Relaxed structures: Zn0.1875Cd0.8125Se/Hg0.625Cd0.375S0.875Se0.125 on InP(001)

Each layer is strained to the substrate's lattice, and an alloy is one quasirandom cell.

Bulk Hg0.625Cd0.375S0.875Se0.125, strained in its (001) plane (6 Cd, 10 Hg, 14 S and 2 Se atoms), relaxed in r2SCAN+rVV10:
32
Lattice="8.3226 0 0 0 8.3226 0 0 0 11.9592" pbc="T T T"
Hg 0.001 4.163 0.759
Hg 4.157 4.164 0.758
Hg 0 8.319 0.792
Hg 4.158 8.318 0.791
S 2.08 4.163 2.268
S 6.239 4.174 2.256
S 2.08 8.321 2.272
S 6.239 8.309 2.262
Cd 2.086 2.078 3.715
Hg 6.233 2.08 3.73
Cd 2.09 6.245 3.723
Cd 6.234 6.244 3.731
S 0.015 2.049 5.184
S 4.139 2.048 5.211
S 0.003 6.275 5.166
S 4.161 6.273 5.196
Hg 0.014 4.167 6.606
Cd 4.157 4.164 6.594
Hg 0.008 8.318 6.728
Cd 4.16 8.318 6.72
S 6.233 -0.001 8.195
Se 2.1 4.182 8.228
Se 6.232 4.157 8.205
S 2.097 8.307 8.213
Hg 2.083 2.024 9.758
Hg 6.244 2.018 9.766
Cd 2.073 6.311 9.776
Hg 6.237 6.299 9.763
S 0.004 6.257 11.238
S 4.147 6.257 11.239
S 0.002 2.065 11.25
S 4.163 2.065 11.254

A superlattice of the two layers (29 Cd, 15 Hg, 22 S, 26 Se and 4 Zn atoms), relaxed in r2SCAN:
96
Lattice="8.3226 0 0 0 8.3226 0 0 0 36.5962" pbc="T T T"
Cd 0.002 4.161 0.703
Zn 0.005 8.307 0.706
Cd 4.161 4.166 0.779
Cd 4.164 8.317 0.786
Se 1.945 8.318 2.219
Se 6.384 8.32 2.214
Se 2.051 4.163 2.334
Se 6.273 4.16 2.329
Cd 1.993 2.044 3.878
Cd 6.33 2.043 3.876
Cd 1.992 6.277 3.885
Cd 6.329 6.276 3.878
Se 4.162 2.072 5.357
Se 4.162 6.251 5.36
Se 8.321 2.078 5.613
Se 8.319 6.244 5.616
Cd 4.16 0.001 6.957
Zn 8.32 0.001 6.954
Cd 4.16 4.16 6.953
Zn 8.32 4.16 6.961
Se 1.965 0.001 8.404
Se 6.354 0.001 8.405
Se 1.961 4.162 8.427
Se 6.358 4.162 8.428
Cd 2.002 2.067 10.027
Cd 6.316 2.067 10.028
Cd 2.001 6.257 10.027
Cd 6.317 6.257 10.028
Se 4.159 2.083 11.53
Se 4.159 6.242 11.53
Se 8.32 1.974 11.738
Se 8.32 6.353 11.739
Cd 4.159 0.001 13.143
Cd 4.16 4.162 13.136
Zn 8.319 0.003 13.2
Cd 8.321 4.163 13.203
Se 1.982 0.003 14.648
Se 6.335 0.003 14.649
Se 2.101 4.161 14.768
Se 6.218 4.162 14.769
Cd 2.063 2.046 16.323
Cd 6.257 2.047 16.324
Cd 2.062 6.279 16.317
Cd 6.256 6.279 16.32
Se 4.16 2.061 17.909
Se 8.322 2.077 17.947
Se -0.001 6.246 17.941
Se 4.158 6.261 17.904
Hg 4.158 4.162 19.53
Hg 0.001 4.163 19.586
Hg 4.159 8.321 19.569
Hg 8.32 8.321 19.589
S 2.094 4.163 21.066
S 6.226 4.174 21.058
S 2.085 8.321 21.059
S 6.234 8.313 21.055
Cd 2.089 2.074 22.51
Hg 6.229 2.08 22.535
Cd 2.093 6.248 22.52
Cd 6.232 6.249 22.529
S 0.017 2.044 23.982
S 4.136 2.047 24.014
S 0.003 6.279 23.963
S 4.16 6.275 23.997
Hg 0.017 4.167 25.396
Cd 4.159 4.165 25.397
Hg 0.008 8.317 25.54
Cd 4.16 8.317 25.524
S 6.23 -0.001 27.005
Se 2.1 4.184 27.025
Se 6.236 4.157 27
S 2.1 8.305 27.022
Hg 2.09 2.03 28.558
Hg 6.238 2.026 28.572
Cd 2.08 6.305 28.583
Hg 6.228 6.29 28.567
S 0.004 2.064 30.044
S 0.003 6.257 30.033
S 4.162 2.077 30.07
S 4.147 6.245 30.059
Hg 0.002 4.162 31.505
Hg 0.001 8.32 31.546
Hg 4.158 4.163 31.562
Hg 4.162 8.32 31.553
S 2.056 4.162 33.049
S 6.264 4.173 33.036
S 2.079 8.32 33.026
S 6.246 8.313 33.018
Cd 2.063 2.066 34.481
Hg 6.273 2.073 34.504
Cd 2.062 6.255 34.491
Cd 6.264 6.255 34.496
S 4.146 2.081 35.931
S 4.162 6.241 35.915
S 0.025 1.952 36.008
S 0.002 6.357 35.988
